Relaxed surfaces of CaCdHf2O6 (R-3)

Miller indices refer to the conventional cell with roughly a = 5.5 Å, c = 30.2 Å. A slab's termination, or an adsorbate's site, needn't be the most stable one. Unless it was free, the lattice is the bulk crystal's, which may come from another functional.

A (0001) slab with F added as an adsorbate (2 Ca, 2 Cd, 1 F, 4 Hf and 12 O atoms, net moment 1 μB), relaxed in r2SCAN with the first 11 atoms held:
21
Lattice="5.5309 0 0 -2.7655 4.7899 0 0 0 24.186" pbc="T T F"
Cd 0 0 6.734
O 0.98 1.816 7.153
O -1.682 3.033 7.153
O 0.702 4.731 7.153
Hf 2.765 1.597 8.09
Hf 0 3.193 8.439
O 2.087 0.079 9.443
O 4.419 1.768 9.443
O 1.79 2.943 9.443
Ca 0 0 10.424
Ca 2.765 1.597 11.262
O 0.643 1.51 12.145
O 1.153 4.636 12.181
O -1.868 3.457 12.301
Hf 0.015 3.172 13.067
Hf 5.485 0.027 13.685
O 2.036 0.273 14.074
O -0.732 1.749 14.437
O 1.482 3.397 14.458
Cd 2.853 1.982 15.21
F -2.005 4.196 15.62

A (0001) slab with F added as an adsorbate (2 Ca, 2 Cd, 1 F, 4 Hf and 12 O atoms, net moment 1 μB), relaxed in r2SCAN with the first 11 atoms held:
21
Lattice="5.5309 0 0 -2.7655 4.7899 0 0 0 24.186" pbc="T T F"
Cd 0 0 6.734
O 0.98 1.816 7.153
O -1.682 3.033 7.153
O 0.702 4.731 7.153
Hf 2.765 1.597 8.09
Hf 0 3.193 8.439
O 2.087 0.079 9.443
O 4.419 1.768 9.443
O 1.79 2.943 9.443
Ca 0 0 10.424
Ca 2.765 1.597 11.262
O 0.63 1.5 12.236
O -1.764 3.464 12.195
O 1.144 4.584 12.189
Hf 0.045 3.226 13.205
Hf 2.813 4.702 13.581
O -0.839 1.628 14.35
O 1.717 3.257 14.462
O -0.942 4.585 14.484
Cd 2.664 1.565 15.4
F 4.417 1.405 16.538

A (0001) slab (2 Ca, 2 Cd, 4 Hf and 12 O atoms), relaxed in r2SCAN with the first 11 atoms held:
20
Lattice="5.5309 0 0 -2.7655 4.7899 0 0 0 24.186" pbc="T T F"
Cd 0 0 6.734
O 0.98 1.816 7.153
O -1.682 3.033 7.153
O 0.702 4.731 7.153
Hf 2.765 1.597 8.09
Hf 0 3.193 8.439
O 2.087 0.079 9.443
O 4.419 1.768 9.443
O 1.79 2.943 9.443
Ca 0 0 10.424
Ca 2.765 1.597 11.262
O 0.679 1.517 12.244
O -1.791 3.443 12.245
O 1.113 4.62 12.245
Hf 0 3.193 13.249
Hf 0.001 0 13.596
O -0.702 1.656 14.535
O 1.684 3.353 14.534
O -0.979 4.571 14.533
Cd 2.766 1.597 14.953
